Relaxed structures: SrHfO3/PbZr0.5Ti0.5O3 on SrZr0.5Hf0.5O3(001)

Each layer is strained to the substrate's lattice, and an alloy is one ordered cell. In a superlattice, the layers' middles were held while the interfaces relaxed.

Bulk PbZr0.5Ti0.5O3, strained in its (001) plane, started from a⁻a⁻c⁻ tilts (PbZr0.5Ti0.5O3), relaxed in r2SCAN:
{"group": "P-1", "cell": {"a": 5.692, "b": 5.693, "c": 5.725, "alpha": 91.76, "beta": 118.99, "gamma": 118.79}, "sites": [["O", "2i", 0.0014, 0.7768, 0.2909], ["O", "2i", 0.0549, 0.7411, 0.7958], ["O", "2i", 0.4858, 0.7103, 0.7091], ["Pb", "2i", 0.4849, 0.2491, 0.734], ["Ti", "1g", 0, 0.5, 0.5], ["Zr", "1a", 0, 0, 0]]}

A superlattice of the two layers (13 Hf, 72 O, 11 Pb, 13 Sr, 5 Ti and 6 Zr atoms), relaxed in r2SCAN:
120
Lattice="5.796 0 0 0 5.796 0 -0.1777 0 48.3516" pbc="T T T"
O 4.082 1.198 0.131
O 4.56 4.105 0.154
Pb 2.937 0.242 2.016
O 2.605 2.708 1.963
Pb 5.744 3.204 2.046
O 0.241 5.669 2.045
O 4.322 1.316 3.784
O 4.404 4.293 3.766
Ti 5.762 0.114 3.979
Zr 2.873 2.992 3.995
O 1.383 1.339 4.218
O 1.355 4.316 4.204
Pb 0.017 3.13 5.942
O 5.463 5.67 5.893
Pb 2.778 0.211 5.987
O 3.15 2.778 6.039
O 1.429 1.489 7.685
O 1.434 4.312 7.685
Zr 5.731 0 7.948
Ti 2.833 2.898 7.948
O 4.233 1.484 8.212
O 4.237 4.307 8.212
O 2.5 2.899 9.864
Pb 5.628 2.896 9.942
Pb 2.905 5.794 9.929
O 0.236 0.001 10.007
O 4.295 1.409 11.659
O 4.3 4.382 11.659
Ti 5.699 0 11.923
Zr 2.801 2.898 11.923
O 1.302 1.414 12.186
O 1.307 4.387 12.186
O 5.366 5.795 13.838
Pb 2.697 0.002 13.917
Pb -0.026 2.9 13.903
O 3.102 2.897 13.981
O 1.36 4.356 15.623
O 1.371 1.53 15.671
Ti 2.789 2.826 15.879
Zr 5.655 5.726 15.888
O 4.208 1.569 16.124
O 4.121 4.399 16.097
O 2.499 3.064 17.808
Pb 5.593 2.59 17.919
Pb 2.796 5.528 17.853
O 0.095 0.152 17.965
O 4.291 1.544 19.699
O 4.141 4.54 19.713
Zr 2.726 2.845 19.874
Ti 5.639 5.681 19.912
O 1.278 1.433 20.143
O 1.228 4.445 20.088
O 5.311 0.128 21.836
Pb 5.646 2.622 21.824
Sr 2.74 5.757 21.839
O 3.035 2.938 21.897
O 1.107 1.621 23.667
O 1.513 4.571 23.708
Hf 2.73 2.877 23.94
Hf 5.645 5.728 23.924
O 4.018 1.277 24.178
O 4.336 4.193 24.248
O 0.223 0.099 25.946
Sr 5.596 2.721 25.945
Sr 2.759 5.648 25.938
O 2.32 2.956 25.961
O 3.998 1.263 27.69
O 4.356 4.158 27.681
Hf 2.728 2.892 27.988
Hf 5.622 5.788 27.985
O 1.1 1.618 28.29
O 1.455 4.52 28.279
Sr 2.691 0.143 30.015
O 3.135 2.81 30.02
Sr 5.652 3.04 30.015
O 5.21 5.704 30.016
O 1.095 1.627 31.748
O 1.448 4.525 31.748
Hf 5.618 0 32.048
Hf 2.72 2.898 32.048
O 3.993 1.271 32.348
O 4.346 4.169 32.348
O 0.23 0.086 34.086
Sr 5.587 2.753 34.086
O 2.313 2.984 34.086
Sr 2.752 5.651 34.086
O 3.993 1.271 35.824
O 4.346 4.169 35.824
Hf 5.618 0 36.124
Hf 2.72 2.898 36.124
O 1.095 1.627 36.424
O 1.448 4.525 36.424
Sr 2.689 0.145 38.162
O 3.128 2.812 38.162
Sr 5.65 3.043 38.162
O 5.211 5.71 38.162
O 1.097 1.626 39.882
O 1.443 4.524 39.883
Hf 5.618 0.003 40.185
Hf 2.718 2.901 40.184
O 3.996 1.28 40.489
O 4.339 4.178 40.488
O 0.239 0.093 42.21
Sr 5.583 2.759 42.21
O 2.296 2.99 42.208
Sr 2.749 5.656 42.209
O 3.991 1.283 43.932
O 4.336 4.182 43.927
Hf 5.616 0.011 44.231
Hf 2.713 2.908 44.228
O 1.091 1.634 44.536
O 1.44 4.53 44.535
Sr 2.687 0.169 46.262
O 3.129 2.818 46.253
Sr -0.157 3.08 46.258
O 5.202 5.701 46.259
O 1.108 1.607 47.933
O 1.422 4.498 47.981
Zr 5.615 0.067 48.284
Hf 2.709 2.947 48.259
